Relaxed crystal structures

Mg2MnNb2O8 (C2/c), relaxed in HSE06:
{"group": "C2/c", "cell": {"a": 19.218, "b": 5.971, "c": 5.148, "beta": 89.86}, "sites": [["Mg", "8f", 0.2288, 0.1415, 0.2528], ["Mn", "4e", 0, 0.1622, 0.25], ["Nb", "8f", 0.1182, 0.332, 0.7579], ["O", "8f", 0.0612, 0.1285, 0.9057], ["O", "8f", 0.0739, 0.3935, 0.4274], ["O", "8f", 0.188, 0.3949, 0.0424], ["O", "8f", 0.1917, 0.1462, 0.6173]]}

Mg6MnO8 (Fm-3m), relaxed in HSE06:
{"group": "Fm-3m", "cell": {"a": 8.358}, "sites": [["Mg", "24d", 0, 0.25, 0.25], ["Mn", "4a", 0, 0, 0], ["O", "8c", 0.25, 0.25, 0.25], ["O", "24e", 0.2274, 0, 0]]}

MgMn5O8 (I-4m2), relaxed in HSE06:
{"group": "I-4m2", "cell": {"a": 5.722, "c": 9.451}, "sites": [["Mg", "2a", 0, 0, 0], ["Mn", "2c", 0, 0.5, 0.25], ["Mn", "8i", 0.2512, 0, 0.3759], ["O", "8i", 0.2209, 0, 0.6175], ["O", "8i", 0.2755, 0, 0.1285]]}

Mn3O4 (I41/amd), relaxed in HSE06:
{"group": "I4_1/amd", "origin": 2, "cell": {"a": 5.746, "c": 9.523}, "sites": [["Mn", "4a", 0, 0.75, 0.125], ["Mn", "8d", 0, 0, 0.5], ["O", "16h", 0, 0.029, 0.2575]]}

MgMnO3 (R-3), relaxed in HSE06:
{"group": "R-3", "cell": {"a": 4.92, "c": 13.711}, "sites": [["Mg", "6c", 0, 0, 0.1402], ["Mn", "6c", 0, 0, 0.3414], ["O", "18f", 0.0176, 0.3764, 0.9229]]}

Mg11Mn2O13 (Immm), relaxed in HSE06:
{"group": "Immm", "cell": {"a": 2.992, "b": 4.243, "c": 39.086}, "sites": [["Mg", "2a", 0, 0, 0], ["Mg", "4i", 0, 0, 0.0756], ["Mg", "4i", 0, 0, 0.2314], ["Mg", "4i", 0, 0, 0.3072], ["Mg", "4i", 0, 0, 0.386], ["Mg", "4i", 0, 0, 0.462], ["Mn", "4i", 0, 0, 0.1535], ["O", "2d", 0.5, 0, 0.5], ["O", "4j", 0.5, 0, 0.0378], ["O", "4j", 0.5, 0, 0.1125], ["O", "4j", 0.5, 0, 0.1945], ["O", "4j", 0.5, 0, 0.2695], ["O", "4j", 0.5, 0, 0.3466], ["O", "4j", 0.5, 0, 0.4239]]}

Mg4MnO5 (Immm), relaxed in HSE06:
{"group": "Immm", "cell": {"a": 2.998, "b": 4.255, "c": 15.08}, "sites": [["Mn", "2a", 0, 0, 0], ["Mg", "4i", 0, 0, 0.2017], ["Mg", "4i", 0, 0, 0.3981], ["O", "2d", 0.5, 0, 0.5], ["O", "4j", 0.5, 0, 0.1061], ["O", "4j", 0.5, 0, 0.3004]]}

Mn3Nb6O11 (P-3m1), relaxed in HSE06:
{"group": "P-3m1", "cell": {"a": 6.064, "c": 7.616}, "sites": [["Mn", "1a", 0, 0, 0], ["Mn", "2d", "1/3", "2/3", 0.0699], ["Nb", "6i", 0.1541, 0.8459, 0.6483], ["O", "2d", "1/3", "2/3", 0.8022], ["O", "3f", 0.5, 0, 0.5], ["O", "6i", 0.1564, 0.8436, 0.1849]]}
